Crystal record: SrCdWMoO8 (I-4)

SrCdWMoO8 was derived from Ba2WMoO8 (I-4; itself a constructed crystal) by replacing 50% of the Ba by Sr in an ordered pattern, then replacing Ba by Cd.

HSE06: hybrid DFT (our DFT code), gave the structure
r2SCAN: meta-GGA DFT (our DFT code), relaxed for itself
DD-RSH-CAM+SOC: dielectric-dependent hybrid DFT (our DFT code), at the HSE06 geometry
PET-OMat-S: machine-learned potential, relaxed for itself

Computing times, on virtual CPUs of a shared AMD EPYC server
Method | k-points | One run
HSE06 (our DFT code) | 4×4×4 | 96 s on 2 CPUs
r2SCAN (our DFT code) | 5×5×5 | 60 s on 1 CPU
mBJ (VASP) | 5×5×5 | not given
DD-RSH-CAM+SOC (our DFT code) | 3×3×3 | 7.7 min on 2 CPUs
HSE06+BSE (VASP) | 5×5×5 | not given
PET-OMat-S | n/a | under 1 s on 1 CPU
One run is the wall time to compute the 12-atom cell from scratch, at fixed geometry with those k-points, plus any analysis of its bands, orbitals and charges, which differs between methods. One run of DD-RSH-CAM+SOC (our DFT code) leaves out the run for its permittivity. Semilocal runs correct the energies, forces and stresses of HSE06 (our DFT code) for a coarse k-mesh, and a single run's time leaves them out. The time of a method with +BSE in its name includes its semilocal bands and screening, but not the run whose gap it borrows.

DD-RSH-CAM is a range-separated dielectric-dependent hybrid on PBE, with full exact exchange at short range and a share 1/ε∞ at long range. Its range is here the published mean, and isn't fitted. By the cell's electronic permittivity in r2SCAN, 1/ε∞ is 26.2%.

The crystal is tetragonal, I-4 (No. 82), with a = 5.331 Å, c = 11.531 Å. Its sites are O 8g (0.267, 0.152, 0.1676), 8g (0.135, 0.243, 0.4140); Mo 2d (1/2, 0, 1/4); Sr 2a (0, 0, 0); Cd 2c (0, 1/2, 1/4); W 2b (0, 0, 1/2). Sr has 8 O at 2.53 to 2.58 Å; Cd has 8 O at 2.45 to 2.52 Å; Mo has 4 O at 1.76 Å.

Property | Method and value
Band gap (eV) | HSE06 gives 4.34, r2SCAN gives 3.24, DD-RSH-CAM+SOC gives 5.92
Formation energy (eV/atom) | HSE06 gives −2.192, r2SCAN gives −2.396
Volume per atom (Å³) | HSE06 gives 13.65, r2SCAN gives 13.50, PET-OMat-S gives 14.13
Bulk modulus (GPa) | PET-OMat-S gives 73
Harmonic-mean electron mass (m_e) | r2SCAN gives 1.047
Shear modulus (GPa) | PET-OMat-S gives 20
Debye temperature from elasticity (K) | PET-OMat-S gives 255

In HSE06 the gap is indirect. mBJ in the program VASP disagrees on the harmonic-mean electron mass, giving 1.671 m_e. Excitons were added by the Bethe-Salpeter equation (HSE06+BSE, in VASP), on PBEsol bands moved rigidly to the gap of HSE06. In tests, such excitons' binding energies lay up to 35% above those of published calculations. The ions are held still. In a polar crystal their screening weakens the real binding, at times severalfold if it is well under 1 eV. The equation's k-mesh and limited bands can put its refractive index 5% off, or 10% near the absorption edge. HSE06's gap is often 1 to 3 eV too narrow in a wide-gap crystal, and about 1 eV in a thin film, which puts the excitons too low by as much, and an index up to 15% too high. In HSE06+BSE, the lowest direct exciton's binding energy is 0.75 eV and the mean refractive index at 589 nm is 2.11. The binding energy counts from the smallest direct gap, and that exciton is dark or weak.

At 0 K, HSE06 finds no imaginary vibration at the zone centre, though PET-OMat-S finds a vibration that is very soft or unstable.